Relaxed structures from a DFT study of interstitial H in amorphous In-Ga-Zn oxide (In:Ga:Zn = 2:1:1)

They can include metastable forms and reference structures, such as a clean host or a free molecule. Learned potentials proposed many of the starting structures, and made any amorphous part.

A periodic cell (Ga18HIn36O99Zn18, charge +1), relaxed in HSE06:
172
Lattice="12.996 0 0 0 12.996 0 0 0 12.996" pbc="T T T"
In 0.863 6.696 0
O 3.299 1.046 0.078
O 2.99 6.264 0.117
O 5.328 8.425 0.118
Zn 4.138 11.661 0.177
O 10.437 2.241 0.324
O 10.972 12.52 0.288
In 10.538 6.539 0.423
In 7.364 8.589 0.502
O 8.378 12.652 0.458
O 5.532 12.849 0.915
In 12.091 3.555 1.009
Zn 8.894 3.659 1.068
In 4.826 6.689 1.105
Ga 9.756 0.71 1.242
O 9.067 7.727 1.216
O 1.117 10.364 1.245
Zn 5.88 3.925 1.333
Zn 2.525 4.407 1.385
Ga 2.579 9.02 1.445
O 0.617 5.024 1.516
O 8.178 1.96 1.613
O 10.418 4.75 1.724
Zn 7.029 11.963 1.739
O 1.111 0.381 1.897
In 4.208 1.23 1.949
O 1.186 7.781 1.879
O 7.081 10.11 1.943
O 3.706 10.634 1.88
O 11.563 7.325 2.154
O 6.481 7.439 2.314
O 4.217 5.158 2.403
O 3.818 8.059 2.485
O 10.926 10.11 2.506
O 2.753 2.84 2.592
O 7.376 4.479 2.567
In 12.842 9.332 2.605
In 2.079 11.756 2.73
O 12.157 2.449 2.846
In 5.338 9.442 2.769
O 5.466 2.529 2.939
In 9.866 8.352 2.964
O 10.062 0.346 3.063
In 0.175 6.33 3.208
In 1.101 1.883 3.438
Ga 7.192 6.146 3.359
In 7.457 2.464 3.494
Ga 10.149 4.956 3.53
Zn 10.734 11.59 3.63
O 7.181 12.875 3.577
O 3.331 0.267 3.679
H 8.15 12.844 3.68
Zn 4.144 3.684 3.764
Ga 10.803 1.848 3.897
O 8.984 6.343 3.918
Zn 3.659 6.547 3.879
O 0.841 10.72 3.928
O 9.556 3.272 4.139
O 11.719 5.294 4.37
O 1.843 6.061 4.42
O 12.928 8.142 4.52
O 5.852 10.096 4.687
O 9.718 8.827 4.922
O 6.312 6.501 4.964
O 0.886 3.142 5.143
Ga 6.769 11.681 5.063
O 0.996 0.57 5.26
O 3.64 7.888 5.299
O 4.154 4.617 5.399
O 11.441 11.313 5.409
Ga 2.907 0.44 5.511
O 7.36 2.471 5.547
O 8.544 11.577 5.461
O 10.877 1.394 5.662
Zn 8.875 7.032 5.817
In 0.525 11.557 5.826
In 2.066 4.597 5.916
In 1.643 7.832 5.915
In 5.516 8.371 5.922
In 11.606 9.073 5.853
O 2.721 11.69 6.092
Ga 11.795 5.532 6.201
O 5.66 12.536 6.246
Zn 12.769 2.03 6.288
Zn 10.14 12.639 6.264
In 9.25 3.162 6.408
Zn 8.92 9.977 6.406
In 6.004 5.084 6.471
O 10.725 6.978 6.578
O 7.594 8.499 6.609
O 3.737 1.59 6.709
In 5.867 1.62 6.71
O 0.458 6.068 6.735
O 8.197 5.064 6.821
O 0.607 9.551 6.789
O 11.174 4.006 6.965
In 4.242 11.413 7.416
O 4.701 9.364 7.628
O 10.524 9.591 7.628
O 5.529 3.555 7.793
O 2.281 4.449 7.943
O 5.891 6.766 7.923
O 2.3 7.485 7.992
O 9.536 12.3 8.027
O 12.755 11.938 8.074
O 12.688 1.937 8.196
O 9.617 2.442 8.311
Zn 10.589 7.757 8.332
Ga 7.224 8.019 8.335
O 7.03 1.346 8.416
In 3.571 3.056 8.626
Ga 11.355 3.165 8.739
Zn 8.525 5.362 8.722
In 1.109 10.392 8.662
In 1.047 5.992 8.783
Ga 3.63 8.405 8.808
O 2.398 12.184 8.837
O 8.817 7.303 9.038
In 10.966 11.202 9.044
In 0.881 0.581 9.194
In 8.849 0.77 9.341
O 5.118 11.684 9.255
Zn 6.626 3.047 9.547
O 12.103 7.232 9.512
Zn 5.807 0.392 9.573
O 12.591 4.51 9.57
Zn 5.354 5.924 9.6
O 7.4 9.307 9.58
O 9.988 4.778 9.831
O 2.687 9.659 9.8
O 4.907 2.012 9.993
O 2.108 2.231 10.049
O 7.049 4.938 10.057
O 4.148 4.603 10.268
O 4.418 7.588 10.303
O 12.83 10.106 10.309
Zn 3.401 11.475 10.379
O 11.041 2.569 10.591
Ga 11.391 5.765 10.553
O 10.257 9.731 10.566
O 10.205 12.633 10.593
Ga 8.777 8.426 10.735
In 6.583 10.795 10.661
O 8.113 2.241 10.929
O 1.451 5.818 10.902
Ga 11.766 8.589 10.864
O 7.165 12.76 10.888
In 0.812 3.588 11.044
O 0.212 0.092 11.117
Ga 9.489 3.454 11.085
O 10.369 7.293 11.432
Ga 3.151 5.41 11.521
O 4.798 10.554 11.64
In 3.968 2.47 11.739
O 7.609 7.353 11.723
Ga 4.222 8.777 11.717
In 11.468 0.969 11.803
Ga 7.333 5.561 11.818
O 8.111 9.98 12.036
In 1.057 10.133 12.085
O 2.401 11.738 12.102
In 9.607 11.383 12.178
O 12.007 5.358 12.322
O 2.565 3.813 12.415
O 8.867 4.656 12.403
O 12.8 8.388 12.369
In 7.049 1.078 12.603
O 0.147 2.377 12.62
O 2.612 8.808 12.583
In 1.344 0.516 12.832
O 5.908 5.325 12.926
O 5.665 2.541 12.962

A periodic cell (Ga18HIn36O99Zn18, charge +1), relaxed in r2SCAN:
172
Lattice="12.996 0 0 0 12.996 0 0 0 12.996" pbc="T T T"
O 6.032 5.307 0.05
O 3.274 1.28 0.067
O 5.281 8.35 0.093
O 10.4 2.2 0.212
Zn 4.231 11.563 0.19
O 3.02 5.983 0.271
O 10.947 12.397 0.338
In 10.575 6.538 0.398
O 8.353 12.609 0.448
In 7.318 8.591 0.47
O 5.51 12.871 0.825
In 12.041 3.508 1.016
Zn 2.266 4.243 1.116
In 4.843 6.647 1.144
O 9.137 7.85 1.065
Ga 9.704 0.686 1.249
Zn 8.824 3.729 1.157
O 1.104 10.362 1.235
Zn 6.094 3.821 1.322
O 8.154 1.948 1.53
O 0.505 5.035 1.499
Ga 2.569 9.021 1.485
H 11.089 11.094 1.644
O 10.431 4.766 1.735
O 7.032 10.192 1.839
Zn 7.009 12.069 1.845
O 1.159 0.389 1.878
In 4.245 1.255 1.908
O 1.173 7.765 1.884
O 3.711 10.637 1.901
O 11.532 7.442 2.181
O 6.602 7.554 2.354
O 10.951 10.433 2.364
O 2.797 3.049 2.499
O 3.825 8.062 2.488
O 7.533 4.419 2.591
In 12.794 9.333 2.606
In 2.086 11.765 2.743
O 12.196 2.405 2.841
O 5.494 2.594 2.848
In 5.384 9.445 2.795
O 4.941 5.46 2.882
In 9.683 8.175 2.97
O 10.013 0.335 3.054
In 0.146 6.317 3.207
Ga 6.917 6.022 3.33
In 1.196 1.913 3.403
O 6.826 0.002 3.534
In 7.446 2.086 3.507
Ga 10.052 4.908 3.545
O 3.215 0.468 3.675
Zn 4.212 3.796 3.7
Ga 10.83 1.773 3.878
O 8.917 6.346 3.911
Zn 3.706 6.618 3.931
O 0.908 10.636 3.933
Zn 10.119 11.395 3.924
O 9.569 3.196 4.139
O 11.67 5.279 4.344
O 1.876 6.107 4.406
O 12.889 8.136 4.499
O 9.808 9.295 4.618
O 5.918 10.14 4.701
Ga 6.786 11.823 4.949
O 0.942 3.158 5.119
O 6.475 6.515 5.104
O 0.97 0.588 5.3
O 3.678 7.928 5.338
O 8.601 11.634 5.35
O 11.444 11.345 5.438
Ga 2.872 0.482 5.54
O 4.142 4.527 5.451
O 7.343 2.459 5.553
O 10.918 1.419 5.681
In 11.568 9.106 5.816
In 0.519 11.559 5.793
In 2.061 4.647 5.937
Zn 8.614 6.738 5.866
In 1.635 7.876 5.871
In 5.57 8.424 5.939
O 2.756 11.692 5.999
Ga 11.733 5.601 6.163
Zn 12.811 2.045 6.261
O 5.73 12.531 6.304
Zn 10.259 12.693 6.345
In 9.269 3.092 6.376
O 10.581 7.046 6.413
Zn 8.877 10.017 6.376
In 5.954 5.04 6.506
O 7.67 8.479 6.595
In 5.872 1.61 6.739
O 0.409 6.118 6.717
O 3.714 1.558 6.792
O 0.581 9.558 6.752
O 8.178 4.987 6.884
O 11.123 4.096 6.992
In 4.248 11.427 7.388
O 10.47 9.57 7.59
O 4.729 9.375 7.665
O 5.508 3.532 7.842
O 2.34 4.568 7.982
O 5.884 6.736 7.955
O 2.247 7.617 7.972
O 9.503 12.237 8.012
O 12.76 11.902 8.065
O 12.705 1.975 8.169
Zn 10.535 7.72 8.24
O 9.672 2.363 8.291
Ga 7.259 7.946 8.317
O 7.044 1.36 8.455
In 3.519 3.003 8.575
In 1.143 10.29 8.64
Ga 11.342 3.193 8.71
Zn 8.558 5.239 8.786
In 1.032 6.093 8.793
Ga 3.652 8.395 8.822
O 2.42 12.075 8.774
O 8.828 7.198 9.03
In 10.971 11.149 9.028
In 0.864 0.493 9.108
O 5.112 11.681 9.262
In 8.851 0.726 9.351
O 12.054 7.243 9.439
O 7.453 9.277 9.508
Zn 5.798 0.386 9.592
Zn 6.638 3.02 9.564
O 12.665 4.571 9.559
Zn 5.376 5.878 9.649
O 2.062 2.117 9.927
O 10.047 4.643 9.859
O 2.711 9.615 9.905
O 4.891 1.999 9.976
O 7.054 4.875 10.093
O 4.413 7.522 10.3
O 12.837 10.071 10.272
O 4.152 4.576 10.38
Zn 3.417 11.469 10.376
Ga 11.394 5.761 10.525
O 10.241 9.714 10.544
O 11.28 2.553 10.613
In 6.573 10.744 10.59
O 10.251 12.605 10.589
Ga 8.773 8.383 10.717
Ga 11.746 8.576 10.838
O 7.228 12.709 10.832
In 0.593 3.286 10.927
O 1.512 6.326 10.893
O 8.248 2.189 10.955
O 0.271 0.013 11.092
Ga 9.657 3.343 11.25
O 10.356 7.258 11.382
Ga 3.009 5.474 11.456
O 4.811 10.486 11.632
In 3.989 2.644 11.695
O 7.576 7.319 11.68
Ga 4.169 8.732 11.696
In 11.514 0.844 11.841
Ga 7.386 5.518 11.841
O 8.067 9.929 11.971
O 2.27 3.832 12.146
In 1.074 10.113 12.064
In 9.53 11.355 12.136
O 2.487 11.711 12.135
O 12.022 5.351 12.283
O 8.943 4.65 12.432
O 12.7 8.447 12.41
In 7.069 1.057 12.553
O 2.569 8.68 12.623
O 0.121 2.241 12.706
In 1.423 0.48 12.807
O 5.739 2.594 12.841
In 0.87 6.767 12.967

A periodic cell (Ga18HIn36O99Zn18, charge +1), relaxed in HSE06:
172
Lattice="12.996 0 0 0 12.996 0 0 0 12.996" pbc="T T T"
O 6.029 5.301 0.048
O 3.262 1.3 0.059
O 5.3 8.32 0.071
Zn 4.211 11.56 0.183
O 10.429 2.164 0.313
O 3.014 5.983 0.267
O 10.924 12.381 0.327
In 10.603 6.579 0.405
In 7.332 8.582 0.472
O 8.341 12.62 0.453
O 5.475 12.883 0.831
In 12.041 3.494 1.059
Zn 2.246 4.235 1.113
In 4.846 6.639 1.135
O 9.15 7.857 1.092
Zn 8.861 3.701 1.152
O 1.105 10.345 1.242
Ga 9.703 0.665 1.275
Zn 6.113 3.806 1.313
O 8.141 1.941 1.548
O 0.494 5.032 1.509
Ga 2.57 9.01 1.476
H 11.119 11.085 1.639
O 10.44 4.782 1.73
O 6.986 10.191 1.795
Zn 6.977 12.07 1.834
O 1.178 0.393 1.867
In 4.217 1.263 1.903
O 1.176 7.757 1.878
O 3.699 10.629 1.897
O 11.548 7.449 2.197
O 6.6 7.549 2.347
O 10.996 10.436 2.366
O 2.787 3.042 2.501
O 3.834 8.06 2.466
O 7.535 4.421 2.583
In 12.812 9.328 2.62
In 2.085 11.763 2.719
O 5.484 2.58 2.839
In 5.378 9.437 2.779
O 12.219 2.402 2.876
O 4.933 5.467 2.874
In 9.708 8.141 2.993
O 10.032 0.33 3.069
In 0.158 6.322 3.211
Ga 6.907 6.016 3.321
In 1.21 1.898 3.417
In 7.423 2.062 3.503
Ga 10.064 4.91 3.541
O 6.835 12.98 3.537
O 3.203 0.461 3.672
Zn 4.216 3.802 3.689
Ga 10.833 1.776 3.887
O 8.923 6.338 3.917
Zn 3.698 6.63 3.926
O 0.929 10.644 3.923
Zn 10.157 11.386 3.924
O 9.591 3.208 4.147
O 11.676 5.302 4.343
O 1.871 6.106 4.419
O 12.912 8.149 4.517
O 9.849 9.283 4.611
O 5.932 10.124 4.673
Ga 6.801 11.807 4.947
O 0.983 3.125 5.139
O 6.461 6.508 5.096
O 0.983 0.565 5.317
O 3.674 7.953 5.321
O 8.613 11.61 5.34
O 4.139 4.539 5.444
O 11.477 11.335 5.446
Ga 2.882 0.47 5.543
O 7.375 2.402 5.544
O 10.921 1.419 5.686
In 11.59 9.111 5.828
In 0.55 11.538 5.778
In 2.065 4.642 5.933
Zn 8.61 6.721 5.872
In 1.645 7.866 5.891
In 5.568 8.426 5.911
O 2.776 11.69 6.027
Ga 11.735 5.607 6.166
Zn 12.815 2.029 6.267
Zn 8.887 9.983 6.344
O 5.75 12.51 6.308
Zn 10.27 12.681 6.338
In 9.273 3.099 6.371
O 10.586 7.048 6.424
In 5.932 5.057 6.514
O 7.655 8.471 6.589
In 5.895 1.593 6.735
O 0.411 6.107 6.729
O 3.747 1.546 6.776
O 0.607 9.567 6.772
O 8.161 4.976 6.873
O 11.119 4.103 6.988
In 4.272 11.412 7.389
O 4.747 9.365 7.642
O 10.477 9.58 7.577
O 5.504 3.522 7.819
O 2.295 7.541 7.947
O 2.332 4.529 7.97
O 5.894 6.729 7.961
O 9.503 12.271 8.014
O 12.718 11.904 8.11
O 12.684 1.975 8.179
Zn 10.536 7.735 8.247
O 9.655 2.401 8.297
Ga 7.239 7.97 8.316
O 7.035 1.352 8.46
In 3.515 2.976 8.554
Ga 11.34 3.205 8.708
In 1.114 10.337 8.66
Zn 8.541 5.275 8.772
In 1.05 6.065 8.791
Ga 3.651 8.395 8.795
O 2.38 12.107 8.79
O 8.814 7.229 9.023
In 10.932 11.164 9.027
In 0.832 0.504 9.129
In 8.852 0.75 9.34
O 5.093 11.684 9.264
O 12.056 7.253 9.45
O 7.426 9.281 9.527
Zn 5.796 0.385 9.602
Zn 6.61 3.024 9.552
O 12.667 4.566 9.582
Zn 5.373 5.888 9.661
O 10.052 4.693 9.833
O 2.704 9.622 9.835
O 2.045 2.129 9.908
O 4.867 1.997 9.964
O 7.058 4.878 10.096
O 4.42 7.549 10.281
O 12.864 10.073 10.319
O 4.157 4.581 10.391
Zn 3.391 11.459 10.367
Ga 11.405 5.785 10.534
O 10.25 9.723 10.52
O 11.226 2.571 10.631
In 6.557 10.745 10.603
O 10.221 12.625 10.596
Ga 8.772 8.392 10.717
Ga 11.753 8.59 10.845
O 8.232 2.182 10.939
In 0.603 3.281 10.93
O 1.519 6.31 10.886
O 7.193 12.703 10.858
O 0.239 0.087 11.112
Ga 9.602 3.387 11.16
O 10.353 7.286 11.39
Ga 3.006 5.46 11.463
O 4.796 10.481 11.627
In 3.999 2.647 11.689
O 7.6 7.314 11.697
Ga 4.181 8.723 11.695
Ga 7.385 5.517 11.848
In 11.474 0.874 11.861
O 8.079 9.929 11.968
O 2.282 3.821 12.144
In 1.069 10.105 12.091
In 9.51 11.376 12.131
O 2.456 11.72 12.133
O 12.029 5.415 12.29
O 8.925 4.615 12.415
O 12.703 8.434 12.418
In 7.065 1.054 12.559
O 2.579 8.693 12.612
O 0.111 2.281 12.708
In 1.415 0.508 12.801
O 5.746 2.586 12.822
In 0.865 6.757 12.961

A periodic cell (Ga18HIn36O99Zn18, charge -1), relaxed in r2SCAN:
172
Lattice="12.996 0 0 0 12.996 0 0 0 12.996" pbc="T T T"
In 0.832 6.765 0.014
O 5.251 8.453 0.037
O 10.424 2.265 0.128
O 2.932 6.269 0.166
Zn 4.224 11.66 0.158
O 11.005 12.501 0.198
In 10.469 6.5 0.415
In 7.312 8.594 0.437
O 8.404 12.58 0.378
O 5.58 12.883 0.829
In 12.083 3.573 0.927
Ga 9.761 0.694 1.123
In 4.786 6.743 1.082
Zn 8.791 3.732 1.21
O 9.005 7.715 1.196
Zn 5.926 3.931 1.346
Zn 2.521 4.477 1.299
O 1.046 10.441 1.261
O 8.178 1.919 1.461
O 0.589 5.056 1.489
Ga 2.518 9.075 1.471
O 10.42 4.744 1.742
O 1.188 0.414 1.815
O 7.085 10.164 1.827
Zn 7.09 12.045 1.787
In 4.262 1.255 1.899
O 1.13 7.846 1.913
O 3.68 10.704 1.857
O 11.512 7.344 2.12
O 6.454 7.497 2.287
O 2.806 2.927 2.485
O 7.396 4.526 2.519
O 4.237 5.255 2.451
O 3.784 8.139 2.497
In 12.742 9.4 2.616
O 10.781 10.1 2.625
O 12.239 2.429 2.741
In 5.342 9.518 2.677
In 2.06 11.798 2.753
O 10.094 0.297 2.917
O 5.51 2.586 2.887
In 9.784 8.281 2.986
In 0.085 6.331 3.18
Ga 7.13 6.163 3.338
In 1.193 1.91 3.358
In 7.475 2.047 3.451
O 6.882 12.979 3.463
Ga 10.051 4.862 3.572
O 3.248 0.428 3.672
Ga 10.87 1.749 3.726
Zn 4.17 3.726 3.715
O 9.545 3.071 3.835
Zn 3.631 6.595 3.842
Zn 10.198 11.498 3.772
O 8.936 6.332 3.913
O 0.91 10.658 3.963
O 11.663 5.232 4.364
O 1.79 6.114 4.372
O 12.812 8.135 4.484
O 5.839 10.231 4.578
O 6.216 6.59 4.922
Ga 6.8 11.843 4.896
O 9.587 8.764 4.978
O 1.001 3.133 5.091
O 0.931 0.587 5.242
O 8.635 11.569 5.218
O 4.093 4.603 5.381
O 3.612 7.811 5.358
O 11.413 11.289 5.392
Ga 2.837 0.525 5.516
O 10.893 1.379 5.547
O 7.466 2.318 5.508
Zn 8.804 7.005 5.849
In 1.58 7.876 5.839
In 5.463 8.578 5.835
In 11.524 9.091 5.813
In 0.502 11.558 5.848
In 2.031 4.671 5.905
H 9.144 4.68 5.91
O 2.722 11.758 6.027
In 9.446 2.969 6.248
Ga 11.781 5.479 6.196
Zn 10.196 12.652 6.234
Zn 12.8 2.11 6.252
O 5.776 12.564 6.268
Zn 8.831 10.041 6.413
In 5.733 5.32 6.537
O 10.686 6.892 6.599
In 5.91 1.668 6.686
O 0.449 6.119 6.712
O 7.434 8.694 6.657
O 0.56 9.528 6.733
O 3.737 1.577 6.773
O 11.523 3.831 6.926
O 7.668 6.012 7.288
In 4.252 11.511 7.377
O 4.535 9.465 7.509
O 10.472 9.569 7.599
O 5.543 3.624 7.756
O 2.379 4.61 7.946
O 9.496 12.222 7.934
O 5.353 6.99 8.094
O 2.142 7.771 8.094
O 12.862 11.796 8.063
O 12.753 1.784 8.158
O 9.743 2.36 8.208
Ga 7.222 7.783 8.237
Zn 10.622 7.749 8.311
O 7.085 1.408 8.403
In 3.561 3.046 8.591
In 1.324 10.053 8.645
Ga 11.466 3.063 8.713
Ga 3.843 8.204 8.73
In 1.015 6.08 8.779
O 2.456 11.951 8.812
Zn 8.578 5.391 8.869
In 11.031 11.167 8.951
In 0.949 0.416 9.146
O 8.913 7.361 9.113
O 5.184 11.721 9.217
In 8.904 0.753 9.296
Zn 6.687 3.045 9.52
O 12.621 4.492 9.544
O 12.109 7.202 9.504
Zn 5.875 0.414 9.569
O 7.15 9.029 9.61
Zn 5.358 5.821 9.687
O 9.974 4.692 9.911
O 3.071 9.506 9.933
O 4.96 2.018 9.959
O 2.1 2.16 9.951
O 7.026 4.911 10.102
O 4.092 4.505 10.304
O 12.988 9.967 10.254
Zn 3.512 11.445 10.384
O 11.123 2.502 10.524
Ga 11.384 5.723 10.545
O 4.17 7.229 10.541
O 10.319 9.745 10.516
In 6.613 10.739 10.541
O 10.308 12.605 10.48
Ga 8.742 8.379 10.722
O 7.301 12.699 10.786
O 8.192 2.21 10.909
O 1.406 5.938 10.891
Ga 11.777 8.566 10.868
In 0.889 3.596 10.998
O 0.306 12.928 11.101
Ga 9.616 3.334 11.278
Ga 3.165 5.662 11.421
O 10.381 7.278 11.427
Ga 4.079 8.827 11.618
In 11.582 0.907 11.731
In 4.087 2.692 11.711
O 4.885 10.572 11.652
O 7.623 7.275 11.757
Ga 7.319 5.496 11.881
O 8.146 9.911 11.921
In 1.004 10.24 12.122
In 9.627 11.36 12.068
O 2.501 11.749 12.1
O 2.531 3.914 12.34
O 11.97 5.297 12.309
O 12.718 8.456 12.439
In 7.093 1.06 12.542
O 8.865 4.633 12.467
O 0.179 2.34 12.556
O 2.522 8.841 12.613
In 1.478 0.571 12.752
O 5.798 2.62 12.888
O 5.831 5.318 12.92
O 3.394 1.193 12.989

A periodic cell (Ga18HIn36O99Zn18, charge -1), relaxed in HSE06:
172
Lattice="12.996 0 0 0 12.996 0 0 0 12.996" pbc="T T T"
O 3.374 1.225 -0.001
In 0.83 6.745 0.034
O 5.278 8.412 0.013
O 2.931 6.315 0.126
Zn 4.2 11.643 0.151
O 10.985 12.462 0.176
O 10.475 2.205 0.262
In 10.504 6.541 0.428
In 7.327 8.582 0.448
O 8.396 12.574 0.384
O 5.539 12.889 0.831
In 12.093 3.569 0.959
Ga 9.771 0.648 1.149
In 4.794 6.725 1.076
Zn 8.863 3.667 1.175
O 9.046 7.757 1.206
Zn 5.995 3.883 1.297
Zn 2.526 4.473 1.315
O 1.043 10.425 1.274
O 8.155 1.895 1.464
O 0.596 5.062 1.508
Ga 2.522 9.07 1.466
O 10.429 4.761 1.722
O 1.2 0.419 1.817
O 7.036 10.167 1.792
Zn 7.056 12.05 1.783
In 4.229 1.255 1.907
O 1.14 7.846 1.928
O 3.669 10.699 1.861
O 11.536 7.338 2.146
O 6.463 7.477 2.268
O 4.163 5.276 2.437
O 2.801 2.908 2.508
O 7.412 4.519 2.502
O 3.803 8.14 2.461
In 12.774 9.397 2.655
In 5.335 9.512 2.675
O 10.821 10.075 2.665
In 2.058 11.798 2.739
O 12.261 2.438 2.777
O 5.508 2.585 2.849
O 10.127 0.276 2.932
In 9.822 8.267 3.006
In 0.099 6.336 3.206
Ga 7.137 6.151 3.327
In 1.198 1.899 3.381
In 7.463 2.045 3.441
O 6.897 12.975 3.473
Ga 10.052 4.858 3.554
O 3.249 0.404 3.675
Ga 10.872 1.751 3.722
Zn 4.192 3.749 3.694
O 9.55 3.068 3.803
Zn 3.605 6.626 3.83
Zn 10.231 11.484 3.788
O 8.94 6.326 3.905
O 0.922 10.682 3.967
O 11.655 5.243 4.36
O 1.786 6.121 4.404
O 12.841 8.15 4.525
O 5.855 10.22 4.561
O 6.207 6.582 4.902
Ga 6.812 11.832 4.896
O 9.625 8.744 4.99
O 1.019 3.116 5.106
O 8.646 11.554 5.22
O 0.947 0.577 5.262
O 3.605 7.882 5.308
O 4.1 4.609 5.379
O 11.441 11.282 5.416
Ga 2.85 0.514 5.522
O 10.88 1.385 5.545
O 7.475 2.293 5.495
Zn 8.826 6.99 5.847
In 5.459 8.581 5.823
In 11.549 9.098 5.837
In 2.042 4.657 5.897
H 9.148 4.654 5.892
In 1.601 7.858 5.892
In 0.526 11.554 5.851
O 2.733 11.762 6.068
In 9.45 2.954 6.246
Ga 11.774 5.466 6.196
Zn 10.203 12.644 6.233
Zn 12.796 2.121 6.268
O 5.786 12.545 6.27
Zn 8.842 10.018 6.399
In 5.74 5.328 6.527
O 10.691 6.875 6.622
O 7.416 8.712 6.65
In 5.926 1.654 6.677
O 0.439 6.083 6.715
O 3.769 1.577 6.75
O 0.605 9.54 6.781
O 11.517 3.821 6.929
O 7.672 6.027 7.255
In 4.27 11.496 7.383
O 4.552 9.458 7.507
O 10.49 9.575 7.602
O 5.552 3.627 7.737
O 2.34 4.527 7.927
O 9.504 12.243 7.94
O 2.211 7.606 8.023
O 5.372 6.99 8.079
O 12.835 11.816 8.098
O 12.732 1.79 8.178
O 9.727 2.384 8.217
Ga 7.205 7.809 8.226
Zn 10.625 7.751 8.323
O 7.074 1.389 8.397
In 3.571 3.034 8.578
Ga 11.458 3.073 8.725
Ga 3.808 8.211 8.709
In 1.269 10.182 8.677
Zn 8.56 5.434 8.85
In 1.023 6.025 8.763
O 2.434 12.034 8.834
In 11.003 11.181 8.965
O 8.895 7.392 9.103
In 0.933 0.466 9.182
O 5.162 11.719 9.226
In 8.899 0.764 9.281
Zn 6.656 3.045 9.506
O 12.116 7.21 9.519
Zn 5.872 0.41 9.574
O 12.607 4.478 9.57
O 7.137 9.037 9.618
Zn 5.352 5.833 9.666
O 4.936 2.016 9.942
O 9.984 4.745 9.868
O 2.969 9.519 9.852
O 2.105 2.193 9.963
O 7.029 4.922 10.093
O 4.099 4.52 10.293
O 12.971 10.004 10.306
Zn 3.474 11.429 10.378
O 4.155 7.268 10.505
O 10.315 9.749 10.515
O 10.275 12.622 10.486
O 11.059 2.517 10.551
Ga 11.402 5.739 10.56
In 6.585 10.73 10.552
Ga 8.733 8.386 10.724
O 7.259 12.683 10.813
O 8.165 2.197 10.866
O 1.411 5.887 10.866
Ga 11.78 8.574 10.878
In 0.915 3.615 11.012
O 0.277 0.02 11.121
Ga 9.534 3.392 11.143
Ga 3.165 5.659 11.411
O 10.382 7.293 11.436
Ga 4.09 8.797 11.633
O 4.842 10.541 11.628
In 4.085 2.688 11.697
In 11.539 0.938 11.765
O 7.652 7.266 11.778
Ga 7.316 5.495 11.878
O 8.136 9.91 11.918
In 1.003 10.23 12.147
In 9.602 11.363 12.051
O 2.465 11.767 12.104
O 11.984 5.343 12.328
O 2.57 3.93 12.355
O 8.844 4.58 12.431
O 12.744 8.426 12.433
In 7.091 1.038 12.547
O 0.178 2.389 12.559
O 2.54 8.877 12.611
In 1.464 0.601 12.758
O 5.822 2.609 12.819
O 5.836 5.307 12.92
